Relaxed point defects in Hf2N4C (P-3m1)

Each is one defect in a periodic cell, named by the atoms that it adds and removes. Nearby atoms may have rearranged, and its site needn't be the most stable one. Unless it was free, the lattice is the bulk crystal's, which may come from another functional.

Hf in place of one N atom (C9Hf19N35, charge -1, atomic moments summing to 1.2 μB), loosely relaxed in r2SCAN+rVV10:
63
Lattice="5.2558 -3.0345 -8.029 0 6.0689 -8.029 5.2558 3.0345 8.029" pbc="T T T"
Hf 5.234 1.576 -12.63
C 5.286 3.834 -12.503
N 5.359 3.47 -11.267
Hf 5.273 0.706 -9.468
Hf 6.936 3.974 -9.474
Hf 3.549 3.985 -9.439
N 6.926 1.948 -8.996
N 3.615 1.95 -8.995
N 5.251 -1.254 -8.868
N 1.809 5.006 -8.904
N 5.25 5.048 -8.904
N 8.677 5.004 -8.914
N 6.909 3.922 -7.253
N 5.271 0.818 -7.194
N 3.577 3.921 -7.245
Hf 3.582 1.929 -6.756
Hf 1.935 5.043 -6.806
Hf 8.565 5.024 -6.806
Hf 6.958 1.937 -6.746
Hf 5.246 5.003 -6.723
Hf 5.247 -1.155 -6.578
N 3.568 5.935 -5.265
N 6.903 5.925 -5.264
N 3.365 0.107 -5.22
N 7.177 0.119 -5.215
N 5.244 2.891 -5.235
N 8.824 3.263 -5.059
N 1.622 3.268 -5.045
C 3.444 0.066 -3.996
C 7.075 0.085 -3.993
C 5.251 2.989 -4.008
C 3.541 5.982 -4.039
C 6.99 5.975 -4.04
C 1.452 3.321 -3.712
C 8.994 3.339 -3.73
N 3.525 0.01 -2.771
N 6.977 0.032 -2.769
N 5.259 3.094 -2.781
N 3.523 6.038 -2.812
N 7.069 6.035 -2.816
N 1.936 2.715 -2.67
N 8.559 2.721 -2.672
Hf 1.838 1.013 -1.337
Hf 5.253 1.003 -1.294
Hf 8.661 1.018 -1.338
Hf 3.491 4.048 -1.34
Hf 7.044 4.046 -1.336
Hf 5.241 7.147 -1.312
N 3.566 2.042 -0.768
N 6.944 2.045 -0.761
N 5.272 5.16 -0.827
N 3.516 4.12 0.821
N 7.014 4.121 0.831
N 1.812 1.005 0.911
N 5.253 0.969 0.888
N 8.683 0.987 0.916
N 5.251 7.284 1.073
Hf 3.543 2.064 1.336
Hf 6.968 2.063 1.34
Hf 5.265 5.114 1.321
N 5.253 3.108 2.729
C 5.261 2.962 3.957
N 5.269 2.812 5.166

Hf in place of one N atom (C9Hf19N35, charge -3), loosely relaxed in r2SCAN+rVV10:
63
Lattice="5.2558 -3.0345 -8.029 0 6.0689 -8.029 5.2558 3.0345 8.029" pbc="T T T"
Hf 5.245 1.605 -12.601
C 5.262 3.818 -12.338
N 5.278 3.35 -11.035
Hf 5.272 0.759 -9.579
Hf 3.607 3.952 -9.461
Hf 6.898 3.962 -9.477
N 5.251 -1.27 -9.358
N 3.621 1.93 -8.953
N 6.908 1.939 -8.953
N 1.836 5.028 -8.922
N 8.675 5.032 -8.935
N 5.255 5.065 -8.85
N 5.263 0.734 -7.155
N 3.582 3.922 -7.215
N 6.931 3.927 -7.223
Hf 3.607 1.888 -6.776
Hf 6.916 1.899 -6.767
Hf 1.926 5.088 -6.809
Hf 8.581 5.101 -6.82
Hf 5.261 5.011 -6.709
Hf 5.257 -1.26 -6.144
N 3.567 6.001 -5.291
N 6.929 6.001 -5.282
N 3.306 0.123 -5.185
N 7.219 0.119 -5.188
N 5.26 2.887 -5.219
N 8.887 3.287 -5.053
N 1.625 3.329 -5.034
C 3.447 5.974 -4.065
C 7.079 5.972 -4.06
C 3.44 0.074 -3.967
C 7.064 0.061 -3.972
C 5.258 2.996 -3.993
C 1.535 3.37 -3.691
C 8.948 3.367 -3.708
N 6.941 0.026 -2.751
N 5.253 3.114 -2.769
N 3.359 5.96 -2.846
N 7.195 5.958 -2.843
N 3.559 0.033 -2.746
N 2.173 2.784 -2.719
N 8.312 2.779 -2.736
Hf 8.628 1.064 -1.354
Hf 5.249 0.999 -1.26
Hf 1.875 1.063 -1.349
Hf 3.48 4.058 -1.35
Hf 7.043 4.056 -1.338
Hf 5.249 7.183 -1.269
N 5.261 5.195 -0.84
N 3.592 2.067 -0.74
N 6.914 2.067 -0.738
N 3.511 4.133 0.825
N 6.999 4.133 0.842
N 5.251 0.985 0.911
N 1.727 1.062 0.857
N 8.771 1.07 0.855
N 5.252 7.308 1.04
Hf 3.516 2.075 1.336
Hf 6.986 2.074 1.335
Hf 5.254 5.135 1.348
N 5.241 3.167 2.665
C 5.267 2.776 3.843
N 5.295 2.367 4.973

Hf in place of one N atom (C9Hf19N35, charge +2, atomic moments summing to 0.7 μB), loosely relaxed in r2SCAN+rVV10:
63
Lattice="5.2558 -3.0345 -8.029 0 6.0689 -8.029 5.2558 3.0345 8.029" pbc="T T T"
C 5.468 3.627 -12.603
Hf 5.613 1.334 -12.451
N 5.749 3.309 -11.44
Hf 3.425 4.04 -9.387
Hf 7.015 4.03 -9.41
Hf 5.132 0.817 -9.301
N 3.5 2.027 -8.999
N 6.88 1.981 -8.985
N 5.223 4.997 -8.985
N 1.653 5.039 -8.895
N 5.226 -1.161 -8.815
N 8.839 4.934 -8.815
N 3.494 3.975 -7.27
N 5.182 0.912 -7.192
N 6.947 3.984 -7.223
Hf 1.861 5.105 -6.859
Hf 3.492 1.963 -6.75
Hf 6.875 1.981 -6.773
Hf 5.216 5.009 -6.747
Hf 8.637 4.995 -6.658
Hf 5.201 -1.058 -6.601
N 5.22 2.978 -5.265
N 3.428 5.845 -5.259
N 6.832 6.046 -5.32
N 3.46 0.005 -5.227
N 7.054 0.13 -5.24
N 1.956 2.8 -5.159
N 8.806 3.875 -4.74
C 6.932 6.092 -4.097
C 3.435 0.033 -4
C 7.096 0.046 -4.011
C 5.234 3.026 -4.032
C 3.497 5.941 -4.046
C 1.969 2.751 -3.925
C 9.08 3.489 -3.541
N 7.025 6.146 -2.874
N 7.132 -0.064 -2.788
N 3.407 0.068 -2.766
N 5.229 3.077 -2.8
N 3.558 6.036 -2.816
N 1.711 2.986 -2.745
N 8.57 2.81 -2.565
Hf 5.226 7.09 -1.593
Hf 7.019 3.941 -1.37
Hf 1.735 1.019 -1.281
Hf 5.171 0.991 -1.31
Hf 8.702 0.954 -1.306
Hf 3.491 4.137 -1.298
N 6.922 1.909 -0.788
N 3.46 2.124 -0.83
N 5.305 5.161 -0.847
N 5.125 0.963 0.845
N 7.036 3.977 0.774
N 8.729 0.934 0.948
N 1.755 1.052 0.906
N 3.477 4.208 0.862
Hf 5.329 5.017 1.217
Hf 6.947 1.949 1.318
Hf 3.477 2.121 1.305
N 5.326 7.121 1.441
N 5.223 3.087 2.696
C 5.218 3.037 3.927
N 5.219 2.979 5.153

Hf in place of one N atom (C9Hf19N35, charge +4, atomic moments summing to 0.7 μB), loosely relaxed in r2SCAN+rVV10:
63
Lattice="5.2558 -3.0345 -8.029 0 6.0689 -8.029 5.2558 3.0345 8.029" pbc="T T T"
C 5.263 3.695 -12.608
Hf 5.256 0.489 -12.308
N 5.265 2.6 -12.148
Hf 3.406 4.11 -9.325
Hf 7.105 4.125 -9.316
Hf 5.264 1.003 -9.173
N 3.549 2.079 -8.986
N 6.972 2.097 -8.983
N 5.25 5.015 -9.003
N 5.255 -1.021 -8.802
N 1.587 5.025 -8.772
N 8.946 5 -8.754
N 3.487 4.058 -7.21
N 7.002 4.07 -7.212
N 5.26 1.055 -7.124
Hf 3.516 2.042 -6.693
Hf 7 2.054 -6.691
Hf 1.814 5.109 -6.708
Hf 5.248 5.065 -6.727
Hf 8.684 5.099 -6.692
Hf 5.255 -0.93 -6.575
N 3.501 6.023 -5.295
N 7.001 6.023 -5.285
N 3.453 0.084 -5.228
N 7.054 0.109 -5.22
N 5.242 3.1 -5.247
N 1.999 2.759 -5.085
N 8.469 2.863 -5.087
C 3.494 6.086 -4.073
C 7.025 6.088 -4.062
C 3.399 0.038 -3.996
C 7.127 0.036 -3.99
C 5.25 3.107 -4.017
C 2.11 2.789 -3.852
C 8.384 2.829 -3.852
N 3.345 0.004 -2.765
N 7.197 -0.032 -2.761
N 5.259 3.11 -2.78
N 3.5 6.15 -2.841
N 7.046 6.147 -2.831
N 1.729 3.006 -2.693
N 8.779 2.968 -2.688
Hf 5.256 7.131 -1.684
Hf 5.249 1.037 -1.319
Hf 3.5 4.096 -1.335
Hf 7.015 4.084 -1.337
Hf 1.721 1.009 -1.245
Hf 8.793 0.989 -1.238
N 5.264 5.227 -0.876
N 3.48 2.045 -0.841
N 7.033 2.027 -0.845
N 5.251 1.019 0.839
N 3.481 4.114 0.773
N 7.036 4.087 0.764
N 1.724 1.045 0.942
N 8.791 1.026 0.944
Hf 5.267 5.022 1.161
Hf 3.504 2.072 1.306
Hf 7.017 2.05 1.306
N 5.258 7.127 1.699
N 5.245 3.177 2.716
C 5.255 3.13 3.945
N 5.263 3.092 5.179

C in place of one N atom (C10Hf18N35, charge -1), loosely relaxed in r2SCAN+rVV10:
63
Lattice="5.2558 -3.0345 -8.029 0 6.0689 -8.029 5.2558 3.0345 8.029" pbc="T T T"
C 5.254 3.035 -13.271
C 5.259 3.034 -11.986
N 5.269 3.033 -10.72
Hf 5.255 1.036 -9.347
Hf 3.522 4.039 -9.346
Hf 6.987 4.039 -9.345
N 5.257 -1.011 -8.889
N 3.499 2.019 -8.854
N 7.018 2.019 -8.855
N 1.754 5.057 -8.89
N 5.257 5.068 -8.854
N 8.76 5.056 -8.889
N 5.254 1.002 -7.163
N 3.496 4.05 -7.162
N 7.014 4.051 -7.163
Hf 5.257 -1.058 -6.684
Hf 3.504 2.02 -6.71
Hf 7.006 2.021 -6.71
Hf 1.714 5.077 -6.684
Hf 5.257 5.055 -6.71
Hf 8.797 5.074 -6.683
N 3.458 0.014 -5.248
N 7.037 0.011 -5.249
N 1.737 2.997 -5.249
N 5.25 3.036 -5.243
N 8.762 3 -5.248
N 3.526 6.096 -5.249
N 6.972 6.097 -5.248
C 3.496 0 -4.019
C 7.014 0 -4.02
C 1.749 3.028 -4.02
C 5.259 3.034 -4.014
C 8.764 3.03 -4.019
C 3.509 6.074 -4.02
C 7.004 6.075 -4.019
N 3.528 -0.002 -2.79
N 6.996 -0.001 -2.79
N 1.768 3.049 -2.79
N 5.268 3.032 -2.785
N 8.759 3.051 -2.79
N 3.503 6.05 -2.791
N 7.025 6.052 -2.79
Hf 1.75 1.015 -1.318
Hf 5.258 1.017 -1.323
Hf 8.763 1.012 -1.318
Hf 3.505 4.05 -1.322
Hf 7.008 4.048 -1.322
Hf 5.254 7.086 -1.318
N 3.515 2.028 -0.865
N 7.005 2.027 -0.862
N 5.259 5.048 -0.864
N 1.77 1.022 0.822
N 5.254 1.018 0.839
N 8.742 1.02 0.824
N 3.506 4.044 0.84
N 7 4.043 0.84
N 5.254 7.06 0.822
Hf 3.511 2.026 1.306
Hf 7.003 2.023 1.308
Hf 5.255 5.047 1.307
N 5.246 3.036 2.77
C 5.254 3.034 4
N 5.261 3.032 5.228
